Relaxed crystal structures

CsCuTiTe3 (Cmcm), relaxed in r2SCAN+rVV10:
{"group": "Cmcm", "cell": {"a": 3.989, "b": 17.038, "c": 10.667}, "sites": [["Cs", "4c", 0, 0.7496, 0.25], ["Cu", "4c", 0, 0.4653, 0.25], ["Ti", "4a", 0, 0, 0], ["Te", "4c", 0, 0.06, 0.25], ["Te", "8f", 0, 0.3878, 0.0467]]}

ScAlTe (P4/nmm), relaxed in r2SCAN+rVV10:
{"group": "P4/nmm", "origin": 2, "cell": {"a": 4.001, "c": 8.446}, "sites": [["Al", "2a", 0.75, 0.25, 0], ["Sc", "2c", 0.25, 0.25, 0.2732], ["Te", "2c", 0.25, 0.25, 0.6531]]}

BeHfTe (P-3m1), relaxed in r2SCAN+rVV10:
{"group": "P-3m1", "cell": {"a": 3.765, "c": 10.014}, "sites": [["Hf", "2c", 0, 0, 0.1695], ["Be", "2d", "1/3", "2/3", -0.0041], ["Te", "2d", "1/3", "2/3", 0.3518]]}

LaAlTe (Cmcm), relaxed in r2SCAN+rVV10:
{"group": "Cmcm", "cell": {"a": 4.301, "b": 17.519, "c": 4.563}, "sites": [["Al", "4c", 0, 0.0282, 0.25], ["La", "4c", 0, 0.389, 0.25], ["Te", "4c", 0, 0.1784, 0.25]]}

Cs2Be7FeHf8Te8 (P1), relaxed in r2SCAN+rVV10:
{"group": "P1", "cell": {"a": 7.403, "b": 7.422, "c": 11.62, "alpha": 80.83, "beta": 89.85, "gamma": 89.96}, "sites": [["Cs", "1a", 0, 0, 0], ["Cs", "1a", 0.5169, 0.507, 0.0001], ["Te", "1a", 0.2577, 0.1957, 0.2307], ["Te", "1a", 0.7574, 0.1902, 0.2537], ["Te", "1a", 0.2572, 0.691, 0.2499], ["Te", "1a", 0.7574, 0.6915, 0.2482], ["Hf", "1a", 0.0116, 0.9081, 0.388], ["Hf", "1a", 0.5019, 0.9078, 0.3869], ["Hf", "1a", 0.0116, 0.4055, 0.3869], ["Hf", "1a", 0.5019, 0.4054, 0.3882], ["Fe", "1a", 0.2565, 0.1415, 0.4485], ["Be", "1a", 0.7561, 0.1387, 0.4599], ["Be", "1a", 0.2559, 0.6385, 0.4603], ["Be", "1a", 0.7571, 0.639, 0.4585], ["Be", "1a", 0.257, 0.8616, 0.5481], ["Be", "1a", 0.7559, 0.8677, 0.5458], ["Be", "1a", 0.2558, 0.3717, 0.5483], ["Be", "1a", 0.7568, 0.3666, 0.546], ["Hf", "1a", 0.0182, 0.1001, 0.6134], ["Hf", "1a", 0.4938, 0.1004, 0.6146], ["Hf", "1a", 0.0054, 0.5995, 0.6179], ["Hf", "1a", 0.5065, 0.5991, 0.6166], ["Te", "1a", 0.2556, 0.8091, 0.7591], ["Te", "1a", 0.755, 0.8171, 0.7528], ["Te", "1a", 0.2554, 0.3186, 0.7594], ["Te", "1a", 0.7553, 0.314, 0.7532]]}

Be8Hf9Te8 (Pmm2), relaxed in r2SCAN+rVV10:
{"group": "Pmm2", "cell": {"a": 7.411, "b": 7.337, "c": 9.299}, "sites": [["Te", "2e", 0.2548, 0, 0], ["Te", "2f", 0.2517, 0.5, -0.0014], ["Hf", "2g", 0, 0.2541, 0.1637], ["Hf", "2h", 0.5, 0.2581, 0.1724], ["Be", "2e", 0.2515, 0, 0.2549], ["Be", "2f", 0.2492, 0.5, 0.258], ["Be", "4i", 0.2478, 0.2489, 0.3635], ["Hf", "1a", 0, 0, 0.4452], ["Hf", "1b", 0, 0.5, 0.4497], ["Hf", "1c", 0.5, 0, 0.4485], ["Hf", "1d", 0.5, 0.5, 0.4492], ["Te", "4i", 0.2453, 0.2491, 0.6246], ["Hf", "1a", 0, 0, 0.7733]]}

KHf2BTe2 (P-3m1), relaxed in r2SCAN:
{"group": "P-3m1", "cell": {"a": 3.75, "c": 11.633}, "sites": [["B", "1a", 0, 0, 0], ["Hf", "2d", "1/3", "2/3", 0.107], ["Te", "2d", "1/3", "2/3", 0.7268], ["K", "1b", 0, 0, 0.5]]}

Cs2Hf8NiBe7HgTe8 (P1), relaxed in r2SCAN+rVV10:
{"group": "P1", "cell": {"a": 7.432, "b": 7.405, "c": 11.564, "alpha": 80.76, "beta": 89.97, "gamma": 89.99}, "sites": [["Cs", "1a", 0, 0, 0], ["Cs", "1a", 0.5061, 0.5031, -0.0008], ["Hg", "1a", 0.5019, 0.0012, 0.0069], ["Te", "1a", 0.2501, 0.1943, 0.2352], ["Te", "1a", 0.7504, 0.1888, 0.25], ["Te", "1a", 0.2518, 0.6903, 0.2478], ["Te", "1a", 0.7514, 0.6901, 0.2455], ["Hf", "1a", 0.0027, 0.9056, 0.3856], ["Hf", "1a", 0.4992, 0.9055, 0.3855], ["Hf", "1a", 0.0025, 0.4055, 0.3851], ["Hf", "1a", 0.4993, 0.4052, 0.3861], ["Ni", "1a", 0.2508, 0.1386, 0.4525], ["Be", "1a", 0.7508, 0.1375, 0.4577], ["Be", "1a", 0.2504, 0.6373, 0.4576], ["Be", "1a", 0.7513, 0.6378, 0.456], ["Be", "1a", 0.251, 0.8625, 0.5449], ["Be", "1a", 0.7507, 0.8663, 0.5432], ["Be", "1a", 0.2503, 0.3683, 0.545], ["Be", "1a", 0.7514, 0.3656, 0.5434], ["Hf", "1a", 0.0048, 0.0981, 0.614], ["Hf", "1a", 0.497, 0.0981, 0.6146], ["Hf", "1a", 0.0009, 0.5981, 0.6153], ["Hf", "1a", 0.5007, 0.5979, 0.6144], ["Te", "1a", 0.2511, 0.8104, 0.7557], ["Te", "1a", 0.7505, 0.815, 0.7523], ["Te", "1a", 0.2507, 0.3151, 0.7558], ["Te", "1a", 0.7504, 0.3118, 0.7527]]}

Cs2HgBe11NiHf12Te12 (P1), relaxed in r2SCAN+rVV10:
{"group": "P1", "cell": {"a": 11.111, "b": 7.376, "c": 11.562, "alpha": 80.78, "beta": 90, "gamma": 89.99}, "sites": [["Cs", "1a", 0.9917, -0.0013, 0], ["Cs", "1a", 0.3442, 0.501, -0.0007], ["Hg", "1a", 0.3484, -0.0001, 0.0022], ["Te", "1a", 0.1666, 0.1924, 0.2352], ["Te", "1a", 0.501, 0.1867, 0.2485], ["Te", "1a", 0.8323, 0.1893, 0.2485], ["Te", "1a", 0.1671, 0.6888, 0.2473], ["Te", "1a", 0.5006, 0.6902, 0.2463], ["Te", "1a", 0.8329, 0.6872, 0.2467], ["Hf", "1a", -0.001, 0.9038, 0.3847], ["Hf", "1a", 0.3344, 0.904, 0.3841], ["Hf", "1a", 0.6668, 0.904, 0.3851], ["Hf", "1a", -0.0009, 0.4046, 0.3837], ["Hf", "1a", 0.3347, 0.4044, 0.3847], ["Hf", "1a", 0.6665, 0.4036, 0.3855], ["Ni", "1a", 0.1668, 0.1374, 0.4513], ["Be", "1a", 0.5009, 0.1361, 0.457], ["Be", "1a", 0.8325, 0.1358, 0.4566], ["Be", "1a", 0.1666, 0.636, 0.4565], ["Be", "1a", 0.5004, 0.6358, 0.4562], ["Be", "1a", 0.8332, 0.6362, 0.4564], ["Be", "1a", 0.167, 0.8617, 0.5448], ["Be", "1a", 0.4997, 0.8642, 0.5436], ["Be", "1a", 0.8338, 0.8645, 0.544], ["Be", "1a", 0.1666, 0.366, 0.5448], ["Be", "1a", 0.4998, 0.364, 0.544], ["Be", "1a", 0.8341, 0.3637, 0.5437], ["Hf", "1a", 0.0012, 0.0962, 0.6145], ["Hf", "1a", 0.3325, 0.0963, 0.6152], ["Hf", "1a", 0.6667, 0.096, 0.6162], ["Hf", "1a", -0.0007, 0.5963, 0.6157], ["Hf", "1a", 0.3347, 0.5961, 0.6149], ["Hf", "1a", 0.6664, 0.5959, 0.616], ["Te", "1a", 0.167, 0.8092, 0.7553], ["Te", "1a", 0.5007, 0.8139, 0.7526], ["Te", "1a", 0.8326, 0.8107, 0.7526], ["Te", "1a", 0.1669, 0.3127, 0.7554], ["Te", "1a", 0.5007, 0.3097, 0.7531], ["Te", "1a", 0.8328, 0.3125, 0.7525]]}

Rb2HgBe15NiHf16Te16 (P1), relaxed in r2SCAN+rVV10:
{"group": "P1", "cell": {"a": 14.792, "b": 7.371, "c": 11.109, "alpha": 80.31, "beta": 90.01, "gamma": 90}, "sites": [["Rb", "1a", -0.0015, -0.0014, -0.0008], ["Rb", "1a", 0.501, -0.0002, 0.0002], ["Hg", "1a", 0.2519, -0.0006, 0.0001], ["Te", "1a", 0.1254, 0.1994, 0.2237], ["Te", "1a", 0.3749, 0.1923, 0.2374], ["Te", "1a", 0.6255, 0.1929, 0.2363], ["Te", "1a", 0.8739, 0.1921, 0.2375], ["Te", "1a", 0.1257, 0.6915, 0.2366], ["Te", "1a", 0.3745, 0.6898, 0.2359], ["Te", "1a", 0.6256, 0.6904, 0.2371], ["Te", "1a", 0.8741, 0.6906, 0.2359], ["Hf", "1a", 0.0002, 0.9058, 0.3787], ["Hf", "1a", 0.2501, 0.906, 0.3787], ["Hf", "1a", 0.5004, 0.9052, 0.3804], ["Hf", "1a", 0.7492, 0.9052, 0.3796], ["Hf", "1a", -0.0001, 0.4062, 0.3777], ["Hf", "1a", 0.2502, 0.4059, 0.3778], ["Hf", "1a", 0.5006, 0.4055, 0.3794], ["Hf", "1a", 0.7493, 0.4053, 0.38], ["Ni", "1a", 0.1249, 0.1371, 0.4496], ["Be", "1a", 0.3754, 0.1362, 0.4547], ["Be", "1a", 0.6249, 0.1361, 0.4543], ["Be", "1a", 0.8748, 0.1362, 0.4544], ["Be", "1a", 0.1249, 0.6365, 0.4546], ["Be", "1a", 0.3751, 0.6367, 0.4544], ["Be", "1a", 0.6247, 0.6366, 0.455], ["Be", "1a", 0.8753, 0.6369, 0.4542], ["Be", "1a", 0.125, 0.8604, 0.5469], ["Be", "1a", 0.3743, 0.8639, 0.5454], ["Be", "1a", 0.625, 0.8635, 0.5463], ["Be", "1a", 0.8759, 0.864, 0.5454], ["Be", "1a", 0.1248, 0.3655, 0.5464], ["Be", "1a", 0.3745, 0.363, 0.545], ["Be", "1a", 0.6247, 0.3627, 0.546], ["Be", "1a", 0.876, 0.3629, 0.5452], ["Hf", "1a", 0.0018, 0.0948, 0.619], ["Hf", "1a", 0.2488, 0.0946, 0.6194], ["Hf", "1a", 0.5003, 0.0941, 0.6204], ["Hf", "1a", 0.7494, 0.0944, 0.621], ["Hf", "1a", 0, 0.5943, 0.6207], ["Hf", "1a", 0.2501, 0.5943, 0.6208], ["Hf", "1a", 0.4998, 0.5943, 0.6214], ["Hf", "1a", 0.7501, 0.5941, 0.6208], ["Te", "1a", 0.1255, 0.8037, 0.766], ["Te", "1a", 0.3746, 0.8073, 0.7632], ["Te", "1a", 0.6257, 0.8065, 0.764], ["Te", "1a", 0.8743, 0.8075, 0.763], ["Te", "1a", 0.1256, 0.3116, 0.7656], ["Te", "1a", 0.3745, 0.3092, 0.7629], ["Te", "1a", 0.6256, 0.3093, 0.7637], ["Te", "1a", 0.8744, 0.3088, 0.7629]]}
